Relaxed structures: I41/a BaMoO4(001) on Pa-3 FeS2(100)

1 cell of BaMoO4(001) on 1 of FeS2(100), with [010] along [010]; the film is strained by −3.6% and −3.6% in the plane and +3.2% along its normal. The learned potential PET-MAD placed the film on the substrate, for up to three pairs of terminations. DFT then relaxed up to 6 Å on each side of the interface, with the rest of the substrate held and the rest of the film rigid, and the same atoms of each slab alone.

The interface (6 Ba, 18 Fe, 6 Mo, 24 O and 36 S atoms), relaxed in r2SCAN+rVV10:
90
Lattice="5.3892 0 0 0 5.3892 0 0 0 56" pbc="T T F"
S 4.743 2.061 6.747
S 3.337 4.755 6.75
Fe 5.34 0.066 7.467
Fe 2.745 2.758 7.468
S 2.064 0.661 7.886
S 0.63 3.357 7.884
S 4.77 0.629 9.419
S 3.316 3.322 9.419
Fe 5.384 2.689 10.03
Fe 2.704 5.382 10.031
S 2.068 2.064 10.646
S 0.629 4.759 10.646
S 4.77 2.075 12.09
S 3.314 4.77 12.09
Fe 0 0 12.709
Fe 2.695 2.695 12.709
S 2.075 0.619 13.328
S 0.619 3.314 13.328
S 4.77 0.619 14.785
S 3.314 3.314 14.785
Fe 2.695 0 15.404
Fe 0 2.695 15.404
S 2.075 2.075 16.023
S 0.619 4.77 16.023
S 4.77 2.075 17.48
S 3.314 4.77 17.48
Fe 0 0 18.099
Fe 2.695 2.695 18.099
S 2.075 0.619 18.718
S 0.619 3.314 18.718
S 4.77 0.619 20.174
S 3.314 3.314 20.174
Fe 2.695 0 20.793
Fe 0 2.695 20.793
S 2.075 2.075 21.412
S 0.619 4.77 21.412
S 4.77 2.075 22.869
S 3.314 4.77 22.869
Fe 0 0 23.488
Fe 2.695 2.695 23.488
S 2.075 0.619 24.107
S 0.619 3.314 24.107
S 4.765 0.618 25.556
S 3.314 3.317 25.556
Fe 5.385 2.689 26.177
Fe 2.693 5.387 26.184
S 2.077 2.076 26.798
S 0.612 4.766 26.804
S 4.763 2.043 28.249
S 3.309 4.745 28.287
Fe 2.692 2.656 28.832
Fe 5.387 5.35 28.841
S 2.058 0.637 29.441
S 0.624 3.293 29.425
O 4.828 0.419 30.796
O 3.317 2.978 30.827
Mo 4.13 1.717 31.791
Ba 1.449 4.455 32.087
O 0.016 2.369 32.84
O 2.938 1.052 32.931
O 2.867 3.74 34.258
O 0.051 5.087 34.289
Ba 1.436 1.741 35.213
Mo 4.134 4.426 35.277
O 3.415 0.286 36.288
O 4.828 3.168 36.292
O 0.719 0.287 37.498
O 2.13 3.165 37.495
Ba 4.116 1.723 38.521
Mo 1.422 4.418 38.521
O 0.165 3.713 39.545
O 2.677 5.124 39.546
O 0.166 1.016 40.758
O 2.677 2.431 40.752
Mo 1.424 1.725 41.779
Ba 4.117 4.417 41.781
O 2.133 0.474 42.807
O 0.721 2.981 42.804
O 4.824 0.47 44.01
O 3.414 2.982 44.014
Mo 4.119 1.725 45.034
Ba 1.423 4.421 45.036
O 2.841 1.046 46.05
O 0.01 2.403 46.048
O 2.796 3.716 47.279
O 0.057 5.12 47.285
Mo 4.118 4.418 48.244
Ba 1.424 1.727 48.313
O 3.44 0.29 49.256
O 4.79 3.156 49.257

The strained slab of I41/a BaMoO4(001) alone (6 Ba, 6 Mo and 24 O atoms), relaxed in r2SCAN+rVV10:
36
Lattice="5.3892 0 0 0 5.3892 0 0 0 32" pbc="T T F"
O 3.309 2.752 6.927
O 4.678 0.258 6.958
Mo 4.141 1.601 7.95
Ba 1.512 4.441 7.85
O 0.187 2.346 8.713
O 2.953 0.923 9.089
O 2.908 3.672 10.067
O 0.074 5.047 10.118
Ba 1.415 1.738 11.118
Mo 4.13 4.42 11.106
O 3.401 0.278 12.13
O 4.813 3.16 12.134
O 0.705 0.279 13.34
O 2.115 3.157 13.337
Ba 4.102 1.715 14.363
Mo 1.407 4.41 14.363
O 0.151 3.704 15.387
O 2.662 5.116 15.388
O 0.152 1.008 16.599
O 2.663 2.423 16.594
Mo 1.409 1.716 17.62
Ba 4.102 4.409 17.623
O 2.119 0.466 18.649
O 0.706 2.973 18.646
O 4.81 0.462 19.852
O 3.399 2.974 19.856
Mo 4.105 1.717 20.876
Ba 1.409 4.413 20.878
O 2.827 1.038 21.892
O 5.385 2.395 21.89
O 2.782 3.708 23.12
O 0.042 5.112 23.127
Mo 4.104 4.41 24.086
Ba 1.409 1.719 24.155
O 3.426 0.281 25.098
O 4.776 3.147 25.099
